Relaxed structures from a DFT study of a C dangling bond (backed by three Si, a C adatom over a second-layer C) near the interface of nitrided SiO2 on the polar faces of 4H-SiC

They can include metastable forms and reference structures, such as a clean host or a free molecule. Learned potentials proposed many of the starting structures, and made any amorphous part.

A reaction's end (C83H4N13O62Si122, net moment 1 μB), relaxed in r2SCAN:
284
Lattice="11.0972 0 0 -0.4268 11.089 0 -0.4669 -0.38 26.8402" pbc="T T T"
C 7.984 0.701 0.545
C 2.026 2.059 0.713
C 3.285 7.288 0.693
C 0.207 7.947 0.684
C 10.128 2.939 0.796
C 6.34 6.515 0.754
N 5.004 1.378 0.923
C 1.214 5.058 0.863
N 8.373 8.786 0.887
N 5.404 9.566 0.866
N 2.449 10.25 0.941
N 10.542 10.971 0.897
N 7.093 3.608 0.971
N 4.192 4.284 0.972
N 9.249 5.824 1.006
Si 9.727 1.135 1.308
Si 5.026 7.853 1.279
Si 1.993 8.551 1.33
Si 10.045 9.288 1.294
Si 7.102 10.007 1.254
Si 1.576 0.324 1.36
Si 6.68 1.902 1.351
Si 3.756 2.588 1.361
Si 0.762 3.332 1.424
Si 8.776 4.135 1.43
Si 5.841 4.777 1.435
Si 2.943 5.515 1.425
Si 8.048 7.076 1.403
Si 4.138 10.758 1.36
Si -0.159 6.249 1.465
C 1.577 0.379 3.249
C 9.682 1.134 3.213
C 6.709 1.857 3.242
C 4.993 7.773 3.197
C 1.991 8.497 3.228
C 10.125 9.239 3.209
C 7.128 10.029 3.184
C 4.141 10.734 3.248
C 3.712 2.591 3.258
C 0.744 3.334 3.292
C 8.83 4.088 3.298
C 5.855 4.828 3.301
C 2.881 5.564 3.294
C -0.12 6.287 3.316
C 7.979 7.057 3.278
Si 8.837 10.487 3.844
Si 6.276 0.14 3.877
Si 3.286 0.87 3.89
Si 0.299 1.605 3.884
Si 8.406 2.353 3.888
Si 5.425 3.09 3.898
Si 2.452 3.829 3.912
Si 10.546 4.561 3.921
Si 7.556 5.329 3.92
Si 4.582 6.063 3.904
Si 1.59 6.787 3.906
Si 9.689 7.538 3.904
Si 6.698 8.298 3.858
Si 3.709 9.006 3.862
Si 0.721 9.739 3.872
C 6.275 0.138 5.779
C 3.289 0.874 5.786
C 0.299 1.608 5.777
C 8.411 2.352 5.783
C 5.431 3.094 5.788
C 2.446 3.835 5.796
C 10.548 4.57 5.801
C 7.557 5.325 5.802
C 4.579 6.064 5.792
C 1.587 6.792 5.797
C 9.688 7.538 5.792
C 6.694 8.283 5.768
C 3.711 9.005 5.771
C 0.726 9.738 5.771
C 8.835 10.481 5.753
Si 1.581 0.372 6.397
Si 9.689 1.111 6.393
Si 6.706 1.86 6.413
Si 3.726 2.601 6.41
Si 0.735 3.336 6.407
Si 8.833 4.085 6.406
Si 5.851 4.825 6.418
Si 2.875 5.564 6.414
Si -0.128 6.305 6.409
Si 7.978 7.051 6.415
Si 4.994 7.785 6.414
Si 2.007 8.514 6.418
Si 10.117 9.259 6.408
Si 7.128 9.999 6.402
Si 4.141 10.73 6.409
C 1.584 0.369 8.28
C 9.69 1.108 8.274
C 6.706 1.864 8.304
C 3.731 2.605 8.29
C 0.736 3.339 8.29
C 8.828 4.09 8.28
C 5.848 4.824 8.308
C 2.876 5.564 8.295
C -0.132 6.31 8.288
C 7.981 7.048 8.309
C 4.992 7.78 8.307
C 2.006 8.514 8.318
C 10.119 9.263 8.303
C 7.127 9.997 8.299
C 4.139 10.729 8.308
Si -0.117 -0.103 8.933
Si 7.986 0.631 8.932
Si 4.997 1.368 8.937
Si 2.033 2.083 8.891
Si 10.095 2.841 8.871
Si 7.13 3.595 8.934
Si 4.144 4.329 8.946
Si 1.163 5.096 8.893
Si 9.267 5.808 8.931
Si 6.272 6.55 8.942
Si 0.292 8.025 8.949
Si 8.412 8.775 8.938
Si 5.42 9.498 8.944
Si 3.288 7.283 8.954
Si 2.43 10.238 8.952
C 10.089 2.841 10.725
C -0.11 -0.093 10.841
C 7.988 0.637 10.831
C 4.993 1.369 10.833
C 2.042 2.074 10.757
C 7.137 3.601 10.829
C 1.164 5.107 10.76
C 9.271 5.806 10.835
C 6.274 6.549 10.839
C 8.414 8.783 10.833
C 5.414 9.489 10.846
C 4.147 4.332 10.855
C 3.279 7.276 10.861
C 0.28 8.023 10.858
C 2.424 10.234 10.865
Si 0.732 3.338 11.168
Si 9.708 1.146 11.44
Si 6.7 1.877 11.444
Si 8.863 4.069 11.44
Si 7.989 7.053 11.439
Si 1.589 0.397 11.505
Si 3.707 2.604 11.463
Si 5.865 4.826 11.479
Si 2.847 5.547 11.489
Si -0.122 6.284 11.489
Si 4.986 7.756 11.495
Si 1.984 8.5 11.489
Si 10.118 9.285 11.478
Si 7.119 10.003 11.457
Si 4.14 10.73 11.464
C 0.735 3.332 12.906
C 9.722 1.173 13.339
C 6.686 1.889 13.313
C 7.996 7.064 13.304
C 7.109 10.014 13.345
C 3.694 2.614 13.372
C 8.896 4.057 13.36
C 5.903 4.837 13.395
C 2.831 5.514 13.425
C -0.129 6.266 13.442
C 4.968 7.729 13.418
C 1.968 8.49 13.374
C 10.111 9.318 13.389
C 4.136 10.718 13.355
C 1.593 0.417 13.498
Si 0.351 1.821 13.908
Si 8.406 2.363 13.935
Si 2.241 3.753 13.887
Si -0.393 4.412 13.901
Si 7.658 5.338 13.929
Si 3.683 8.99 13.935
Si 6.255 0.165 13.952
Si 3.334 0.892 14.015
Si 5.427 3.132 13.995
Si 9.673 7.592 13.961
Si 6.698 8.269 13.977
Si 8.802 10.556 13.953
Si 4.555 5.971 14.06
Si 1.57 6.739 14.088
Si 0.717 9.745 14.078
C 0.736 3.328 15.142
O 7.946 5.46 15.543
H 6.709 8.262 15.458
O 3.64 0.972 15.638
O 8.386 2.194 15.575
O 3.486 8.952 15.559
O 8.554 10.742 15.589
N 6.301 0.413 15.695
O 4.552 5.684 15.7
N 9.498 7.784 15.672
N 5.377 3.108 15.756
N 0.733 9.431 15.826
N 1.644 6.801 15.864
Si 7.922 0.756 16.205
Si 5.058 1.469 16.302
Si 2.134 8.444 16.303
Si 8.991 6.322 16.432
Si 5.013 4.5 16.738
O 10.366 5.451 16.673
Si -0.623 8.772 16.708
Si 0.621 6.243 17.173
O 6.129 5.176 17.713
O 0.037 7.675 17.721
O 7.905 0.857 17.784
O 3.921 3.936 17.84
O 8.243 6.761 17.766
O 2.594 8.442 17.83
O 9.747 9.671 17.842
O 4.91 1.521 17.918
H 10.002 3.196 17.879
Si 6.889 6.342 18.53
H 9.852 3.063 18.594
O 1.164 5.65 18.605
O 5.983 7.676 18.697
O 0.314 0.611 18.814
Si 4.001 2.595 18.762
O 2.526 1.987 18.993
Si 10.02 10.458 19.224
Si 7.631 0.388 19.296
Si 2.483 8.849 19.375
O 6.043 10.336 19.357
O 2.11 10.42 19.423
Si 1.736 0.732 19.584
O 9.024 -0.221 19.803
Si 5.553 8.826 19.756
O 7.442 5.79 19.938
Si 0.688 6.368 20.022
O 3.964 8.749 20.002
O 10.147 6.21 20.119
O 1.44 7.827 20.095
O 7.421 1.742 20.152
O 4.643 2.82 20.221
O -0.376 9.79 20.565
Si 8.81 5.523 20.763
O 8.934 3.898 20.913
O 1.396 0.863 21.178
O 6.239 8.425 21.158
Si 7.922 2.708 21.366
O 1.197 5.643 21.388
Si 5.129 2.616 21.745
Si 0.204 10.66 21.832
O 6.55 3.378 21.929
O 5.432 1.069 22.149
O 8.57 6.171 22.215
O 7.586 10.42 22.163
O 8.656 1.825 22.514
Si 6.6 9.199 22.514
O 10.52 0.017 22.784
O 3.979 3.115 22.75
O 1.265 9.897 22.795
Si 8.968 0.314 23.008
Si 1.293 5.777 22.991
O 5.296 9.804 23.245
O 2.344 6.919 23.44
Si 5.274 0.235 23.528
Si 7.727 6.617 23.497
O 7.327 8.17 23.482
O 1.83 4.371 23.551
O 6.398 5.705 23.662
O -0.1 6.122 23.726
O 3.714 0.227 23.869
Si 3.183 3.658 24.037
Si 2.034 10.354 24.155
O 8.617 -0.001 24.576
O 4.587 7.314 24.691
O 6.137 0.863 24.771
O 4.201 4.675 24.777
Si 5.296 5.859 24.825
O 8.635 6.527 24.811
Si 2.99 7.521 24.786
O 2.573 9.056 24.93
O 1.502 0.126 25.123
O 2.647 2.53 25.068
Si 10.127 6.046 25.09
O -0.057 2.153 25.205
O 8.267 2.362 25.346
Si 7.596 0.86 25.51
O 9.983 4.464 25.457
Si 1.421 1.649 25.677
Si 9.732 2.906 25.816
O 2.526 6.699 26.116
O -0.287 7.141 26.114
O 6.13 5.861 26.204
H 0.792 4.684 26.613

A reaction's end (C83H4N13O62Si122, net moment 1 μB), relaxed in r2SCAN:
284
Lattice="11.0972 0 0 -0.4268 11.089 0 -0.4669 -0.38 26.8402" pbc="T T T"
C 7.985 0.701 0.544
C 2.026 2.059 0.713
C 3.286 7.288 0.694
C 0.208 7.947 0.686
C 10.129 2.939 0.796
C 6.34 6.515 0.755
N 5.005 1.377 0.923
C 1.215 5.058 0.863
N 8.374 8.786 0.887
N 5.405 9.566 0.866
N 2.449 10.249 0.941
N 10.543 10.97 0.897
N 7.094 3.607 0.971
N 4.193 4.284 0.972
N 9.25 5.823 1.006
Si 9.728 1.135 1.308
Si 5.027 7.852 1.28
Si 1.993 8.55 1.332
Si 10.046 9.288 1.295
Si 7.103 10.007 1.254
Si 1.576 0.324 1.36
Si 6.68 1.902 1.351
Si 3.757 2.588 1.362
Si 0.763 3.332 1.425
Si 8.776 4.135 1.431
Si 5.841 4.776 1.435
Si 2.944 5.514 1.426
Si 8.048 7.075 1.403
Si 4.138 10.757 1.361
Si -0.159 6.249 1.466
C 1.577 0.378 3.25
C 9.683 1.133 3.213
C 6.709 1.856 3.242
C 4.993 7.772 3.198
C 1.992 8.497 3.229
C 10.125 9.238 3.209
C 7.128 10.028 3.185
C 4.142 10.733 3.249
C 3.712 2.591 3.259
C 0.745 3.333 3.292
C 8.831 4.087 3.298
C 5.855 4.828 3.302
C 2.882 5.563 3.294
C -0.12 6.287 3.317
C 7.98 7.056 3.278
Si 8.837 10.486 3.845
Si 6.276 0.139 3.877
Si 3.287 0.869 3.891
Si 0.299 1.604 3.884
Si 8.407 2.352 3.889
Si 5.426 3.089 3.898
Si 2.453 3.828 3.912
Si 10.547 4.56 3.922
Si 7.556 5.328 3.921
Si 4.583 6.062 3.904
Si 1.591 6.786 3.907
Si 9.69 7.538 3.905
Si 6.699 8.297 3.859
Si 3.71 9.005 3.863
Si 0.721 9.738 3.873
C 6.276 0.137 5.78
C 3.29 0.873 5.786
C 0.3 1.607 5.777
C 8.412 2.35 5.783
C 5.432 3.093 5.788
C 2.447 3.834 5.796
C 10.549 4.569 5.801
C 7.557 5.324 5.802
C 4.58 6.063 5.792
C 1.588 6.79 5.798
C 9.688 7.537 5.792
C 6.695 8.282 5.769
C 3.711 9.003 5.772
C 0.727 9.736 5.772
C 8.836 10.479 5.753
Si 1.581 0.37 6.397
Si 9.69 1.109 6.392
Si 6.707 1.859 6.414
Si 3.727 2.6 6.41
Si 0.736 3.335 6.407
Si 8.833 4.084 6.405
Si 5.852 4.823 6.42
Si 2.876 5.563 6.414
Si -0.128 6.304 6.409
Si 7.979 7.05 6.416
Si 4.994 7.784 6.415
Si 2.008 8.513 6.42
Si 10.117 9.258 6.409
Si 7.128 9.998 6.404
Si 4.141 10.729 6.41
C 1.584 0.366 8.278
C 9.69 1.105 8.273
C 6.706 1.863 8.305
C 3.733 2.604 8.29
C 0.736 3.337 8.289
C 8.828 4.089 8.279
C 5.848 4.822 8.309
C 2.878 5.563 8.294
C -0.133 6.309 8.287
C 7.981 7.046 8.31
C 4.993 7.778 8.309
C 2.006 8.512 8.319
C 10.119 9.261 8.304
C 7.127 9.995 8.3
C 4.14 10.728 8.309
Si -0.116 -0.104 8.934
Si 7.987 0.63 8.933
Si 4.997 1.367 8.938
Si 2.034 2.08 8.888
Si 10.094 2.839 8.867
Si 7.131 3.594 8.935
Si 4.144 4.328 8.947
Si 1.164 5.096 8.891
Si 9.268 5.806 8.932
Si 6.272 6.548 8.944
Si 8.412 8.773 8.939
Si 5.42 9.496 8.945
Si 3.288 7.28 8.956
Si 0.292 8.023 8.951
Si 2.43 10.236 8.953
C 10.087 2.838 10.718
C -0.109 -0.095 10.841
C 7.988 0.635 10.832
C 4.993 1.368 10.835
C 2.045 2.07 10.751
C 7.138 3.599 10.832
C 1.165 5.108 10.754
C 9.272 5.803 10.836
C 6.275 6.547 10.841
C 8.415 8.781 10.835
C 5.414 9.486 10.848
C 4.147 4.33 10.858
C 3.28 7.272 10.864
C 0.28 8.02 10.861
C 2.424 10.231 10.867
Si 0.732 3.336 11.157
Si 9.709 1.146 11.44
Si 6.7 1.874 11.444
Si 8.866 4.066 11.441
Si 7.99 7.05 11.441
Si 1.59 0.397 11.505
Si 3.705 2.602 11.466
Si 5.865 4.824 11.482
Si 2.845 5.542 11.493
Si -0.12 6.278 11.492
Si 4.986 7.754 11.496
Si 1.985 8.498 11.491
Si 10.118 9.283 11.479
Si 7.12 10.001 11.458
Si 4.14 10.728 11.465
C 0.735 3.331 12.883
C 9.726 1.173 13.34
C 6.685 1.886 13.315
C 7.998 7.06 13.306
C 7.111 10.011 13.347
C 3.689 2.613 13.376
C 8.902 4.053 13.363
C 5.905 4.834 13.398
C 2.826 5.506 13.433
C -0.127 6.256 13.449
C 4.968 7.726 13.42
C 1.968 8.489 13.377
C 10.113 9.315 13.39
C 4.137 10.715 13.357
C 1.592 0.419 13.498
Si 0.359 1.841 13.907
Si 8.407 2.361 13.932
Si 2.214 3.738 13.897
Si -0.374 4.385 13.909
Si 7.663 5.333 13.931
Si 3.684 8.987 13.935
Si 6.255 0.162 13.952
Si 3.334 0.89 14.014
Si 5.423 3.13 13.995
Si 9.677 7.587 13.963
Si 6.699 8.266 13.977
Si 8.805 10.556 13.951
Si 4.553 5.966 14.061
Si 1.568 6.736 14.089
Si 0.718 9.747 14.077
C 0.735 3.302 15.204
O 7.953 5.457 15.547
H 6.711 8.259 15.459
O 3.639 0.972 15.64
O 8.389 2.193 15.574
O 3.489 8.95 15.56
O 8.555 10.74 15.589
N 6.301 0.411 15.698
O 4.554 5.684 15.703
N 9.504 7.783 15.676
N 5.377 3.107 15.758
N 0.736 9.436 15.827
N 1.637 6.804 15.87
Si 7.923 0.755 16.202
Si 5.059 1.467 16.301
H 0.719 3.276 16.294
Si 2.136 8.447 16.302
Si 8.989 6.325 16.438
Si 5.014 4.499 16.738
O 10.364 5.453 16.7
Si -0.623 8.782 16.707
Si 0.616 6.264 17.184
O 6.128 5.173 17.718
O 0.032 7.691 17.732
O 7.914 0.866 17.781
O 3.918 3.936 17.837
O 8.232 6.772 17.764
O 2.594 8.434 17.83
O 9.752 9.692 17.836
O 4.909 1.521 17.919
H 9.842 3.129 18.222
Si 6.881 6.348 18.53
O 1.164 5.661 18.61
O 5.965 7.676 18.696
O 0.293 0.644 18.823
Si 3.999 2.595 18.76
O 2.518 1.994 18.977
Si 10.013 10.473 19.223
Si 7.625 0.389 19.289
O 6.035 10.34 19.34
Si 2.475 8.857 19.37
O 2.088 10.427 19.395
Si 1.727 0.743 19.578
O 9.012 -0.227 19.802
Si 5.543 8.834 19.75
O 7.438 5.804 19.94
Si 0.686 6.378 20.029
O 3.954 8.771 20.003
O 7.411 1.741 20.145
O 10.144 6.218 20.119
O 1.436 7.838 20.099
O 4.631 2.815 20.223
O -0.375 9.806 20.561
Si 8.808 5.524 20.758
O 8.931 3.897 20.887
O 1.408 0.869 21.176
O 6.233 8.438 21.151
Si 7.92 2.711 21.353
O 1.195 5.65 21.39
Si 5.128 2.618 21.744
Si 0.207 10.671 21.83
O 6.548 3.385 21.916
O 5.436 1.072 22.151
O 8.572 6.155 22.219
O 7.59 10.423 22.162
O 8.652 1.832 22.505
Si 6.602 9.203 22.51
O 10.522 0.033 22.778
O 3.982 3.118 22.753
O 1.264 9.903 22.793
Si 8.968 0.322 23.004
Si 1.293 5.78 22.994
O 5.301 9.807 23.248
O 2.346 6.921 23.441
Si 5.276 0.238 23.53
O 1.83 4.372 23.549
Si 7.727 6.614 23.495
O 7.331 8.167 23.468
O 6.396 5.705 23.663
O -0.1 6.126 23.729
O 3.715 0.229 23.866
Si 3.183 3.66 24.038
Si 2.035 10.357 24.153
O 8.619 0.005 24.572
O 4.589 7.317 24.692
O 6.137 0.866 24.773
O 4.199 4.679 24.779
Si 5.296 5.861 24.827
O 8.635 6.531 24.811
Si 2.991 7.523 24.787
O 2.573 9.059 24.927
O 1.503 0.129 25.121
O 2.647 2.532 25.067
Si 10.126 6.048 25.092
O -0.056 2.156 25.205
O 8.268 2.364 25.346
Si 7.598 0.863 25.511
O 9.982 4.466 25.457
Si 1.422 1.65 25.677
Si 9.732 2.908 25.817
O 2.526 6.702 26.117
O -0.287 7.143 26.116
O 6.131 5.863 26.205
H 0.793 4.684 26.613

A reaction's end (C83H4N13O62Si122, net moment 1 μB), relaxed in HSE06:
284
Lattice="11.0972 0 0 -0.4268 11.089 0 -0.4669 -0.38 26.8402" pbc="T T T"
C 7.988 0.7 0.56
C 2.031 2.061 0.729
C 3.287 7.291 0.703
C 0.204 7.943 0.691
C 10.13 2.938 0.818
C 6.336 6.517 0.763
N 5.007 1.377 0.947
C 1.214 5.058 0.883
N 8.373 8.786 0.909
N 5.405 9.566 0.891
N 10.544 10.969 0.919
N 7.095 3.608 0.993
N 4.194 4.284 0.995
N 9.247 5.823 1.029
N 2.45 10.249 0.963
Si 9.73 1.133 1.326
Si 5.026 7.854 1.302
Si 1.991 8.549 1.346
Si 10.046 9.287 1.312
Si 7.103 10.007 1.274
Si 1.577 0.324 1.376
Si 6.682 1.902 1.369
Si 3.76 2.589 1.382
Si 0.766 3.331 1.442
Si 2.945 5.516 1.442
Si 8.045 7.076 1.42
Si 4.139 10.758 1.383
Si 8.775 4.135 1.451
Si 5.842 4.778 1.454
Si -0.162 6.249 1.483
C 9.683 1.133 3.227
C 4.992 7.774 3.213
C 1.991 8.497 3.241
C 10.125 9.238 3.223
C 7.128 10.03 3.2
C 1.578 0.379 3.263
C 6.71 1.856 3.257
C 3.712 2.591 3.275
C 0.746 3.333 3.307
C 8.831 4.087 3.315
C 5.855 4.829 3.317
C 2.882 5.565 3.308
C -0.121 6.288 3.332
C 7.977 7.057 3.292
C 4.141 10.733 3.266
Si 6.276 0.14 3.89
Si 3.286 0.87 3.903
Si 0.299 1.605 3.896
Si 8.407 2.352 3.901
Si 5.426 3.09 3.909
Si 2.453 3.83 3.924
Si 10.547 4.561 3.933
Si 7.556 5.329 3.933
Si 4.582 6.064 3.917
Si 1.59 6.787 3.918
Si 9.688 7.538 3.915
Si 6.697 8.299 3.871
Si 3.708 9.006 3.874
Si 0.721 9.739 3.883
Si 8.837 10.487 3.856
C 6.275 0.138 5.788
C 3.289 0.874 5.795
C 0.299 1.608 5.785
C 8.411 2.351 5.791
C 5.431 3.094 5.796
C 2.447 3.835 5.805
C 10.548 4.569 5.81
C 7.556 5.325 5.811
C 4.579 6.064 5.801
C 1.586 6.792 5.805
C 9.687 7.538 5.8
C 6.694 8.284 5.777
C 3.709 9.005 5.779
C 0.726 9.737 5.779
C 8.835 10.481 5.76
Si 1.58 0.371 6.401
Si 9.689 1.111 6.397
Si 6.706 1.86 6.419
Si 3.726 2.601 6.415
Si 0.735 3.336 6.412
Si 8.832 4.085 6.41
Si 5.851 4.825 6.424
Si 2.875 5.564 6.419
Si -0.129 6.305 6.413
Si 7.977 7.051 6.421
Si 4.993 7.785 6.42
Si 2.006 8.515 6.424
Si 10.116 9.259 6.413
Si 7.128 10 6.408
Si 4.14 10.73 6.415
C 1.583 0.368 8.281
C 9.689 1.107 8.275
C 6.705 1.865 8.306
C 3.731 2.605 8.292
C 0.735 3.339 8.293
C 8.826 4.091 8.281
C 5.846 4.824 8.31
C 2.876 5.565 8.296
C -0.134 6.311 8.289
C 7.98 7.048 8.312
C 4.991 7.78 8.31
C 2.004 8.514 8.32
C 10.118 9.263 8.305
C 7.125 9.997 8.301
C 4.138 10.729 8.31
Si -0.118 -0.103 8.933
Si 7.985 0.632 8.932
Si 4.996 1.368 8.936
Si 2.033 2.082 8.888
Si 10.092 2.841 8.867
Si 7.129 3.595 8.933
Si 4.143 4.33 8.946
Si 1.162 5.098 8.891
Si 9.266 5.808 8.93
Si 6.27 6.549 8.942
Si 0.291 8.025 8.948
Si 8.411 8.776 8.937
Si 5.419 9.498 8.944
Si 3.287 7.283 8.954
Si 2.428 10.238 8.952
C 10.086 2.84 10.717
C -0.111 -0.093 10.836
C 7.986 0.638 10.826
C 4.991 1.369 10.829
C 2.042 2.072 10.751
C 7.136 3.601 10.825
C 1.163 5.109 10.753
C 9.27 5.805 10.83
C 6.273 6.549 10.835
C 8.412 8.784 10.828
C 5.412 9.488 10.842
C 4.146 4.332 10.852
C 3.278 7.275 10.857
C 0.277 8.023 10.854
C 2.421 10.233 10.861
Si 0.731 3.338 11.151
Si 9.706 1.146 11.432
Si 6.698 1.877 11.435
Si 8.862 4.069 11.432
Si 7.988 7.053 11.43
Si 7.117 10.004 11.449
Si 1.588 0.397 11.5
Si 3.706 2.604 11.456
Si 5.863 4.826 11.474
Si 2.845 5.547 11.483
Si -0.123 6.284 11.482
Si 4.984 7.755 11.489
Si 1.982 8.499 11.481
Si 10.115 9.285 11.471
Si 4.138 10.73 11.457
C 0.732 3.332 12.886
C 9.722 1.174 13.329
C 6.683 1.89 13.302
C 8.896 4.056 13.347
C 7.995 7.065 13.291
C 7.105 10.015 13.333
C 4.133 10.717 13.345
C 3.691 2.616 13.361
C 5.903 4.837 13.386
C 2.827 5.512 13.415
C -0.131 6.265 13.431
C 4.966 7.727 13.409
C 1.964 8.488 13.364
C 10.108 9.319 13.378
C 1.59 0.417 13.486
Si 6.252 0.167 13.938
Si 0.349 1.823 13.887
Si 8.404 2.362 13.921
Si 2.236 3.752 13.867
Si -0.394 4.41 13.882
Si 7.659 5.339 13.914
Si 9.673 7.592 13.949
Si 3.679 8.987 13.923
Si 8.797 10.558 13.94
Si 3.332 0.894 14
Si 5.423 3.132 13.985
Si 4.552 5.967 14.05
Si 6.696 8.27 13.961
Si 1.566 6.737 14.077
Si 0.715 9.743 14.063
C 0.734 3.327 15.113
H 6.711 8.265 15.441
O 7.955 5.463 15.524
O 3.479 8.945 15.543
O 3.639 0.975 15.619
O 8.383 2.193 15.558
O 8.544 10.744 15.572
N 6.296 0.418 15.678
N 5.372 3.109 15.744
O 4.547 5.674 15.687
N 9.498 7.785 15.659
N 0.731 9.426 15.805
N 1.638 6.798 15.851
Si 7.915 0.759 16.185
Si 5.053 1.472 16.283
Si 2.126 8.441 16.282
Si 8.993 6.324 16.417
Si 5.012 4.498 16.729
O 10.366 5.451 16.658
Si -0.619 8.77 16.691
Si 0.616 6.244 17.161
O 6.127 5.181 17.698
O 8.239 6.758 17.746
O 0.035 7.673 17.703
O 7.897 0.859 17.763
H 10.061 3.185 17.847
O 3.932 3.933 17.839
O 2.579 8.45 17.808
O 9.775 9.678 17.828
O 4.903 1.52 17.898
Si 6.892 6.34 18.518
H 9.962 3.049 18.571
O 1.154 5.653 18.596
O 5.988 7.672 18.695
O 0.306 0.624 18.816
Si 3.999 2.586 18.751
O 2.524 1.98 18.97
Si 10.023 10.462 19.215
Si 7.627 0.377 19.269
O 6.037 10.331 19.326
Si 2.474 8.85 19.353
O 2.095 10.418 19.411
Si 1.732 0.733 19.573
Si 5.546 8.829 19.739
O 9.012 -0.245 19.77
O 7.45 5.79 19.922
Si 0.684 6.37 20.015
O 3.957 8.749 19.97
O 7.421 1.721 20.138
O 10.146 6.201 20.12
O 1.433 7.83 20.073
O 4.627 2.789 20.218
O -0.378 9.813 20.567
Si 8.81 5.506 20.751
O 8.928 3.88 20.88
O 1.405 0.874 21.167
O 6.217 8.45 21.15
Si 7.916 2.697 21.343
O 1.192 5.666 21.39
Si 5.126 2.607 21.739
Si 0.206 10.685 21.829
O 6.544 3.375 21.895
O 5.438 1.071 22.169
O 8.566 6.125 22.214
O 7.616 10.407 22.16
O 8.637 1.825 22.504
Si 6.614 9.201 22.506
O 10.526 0.054 22.778
O 3.989 3.116 22.751
O 1.261 9.928 22.8
Si 8.97 0.322 23.006
Si 1.292 5.777 22.993
O 5.332 9.815 23.263
O 7.341 8.15 23.446
Si 5.289 0.236 23.546
O 1.841 4.367 23.524
Si 7.733 6.6 23.491
O 2.334 6.916 23.458
O 6.402 5.7 23.685
O -0.093 6.105 23.749
O 3.731 0.213 23.884
Si 3.187 3.661 24.03
Si 2.035 10.363 24.161
O 8.617 0.008 24.571
O 4.58 7.315 24.681
O 6.144 0.866 24.791
O 4.197 4.681 24.774
Si 5.291 5.864 24.833
O 8.644 6.53 24.804
Si 2.986 7.524 24.794
O 2.556 9.054 24.928
O 1.516 0.141 25.133
O 2.646 2.544 25.069
Si 10.128 6.045 25.106
O -0.047 2.167 25.231
O 8.28 2.358 25.367
Si 7.605 0.861 25.522
O 9.978 4.468 25.488
Si 1.431 1.659 25.69
Si 9.738 2.909 25.841
O 2.544 6.717 26.139
O -0.297 7.137 26.139
O 6.101 5.876 26.223
H 0.786 4.684 26.634
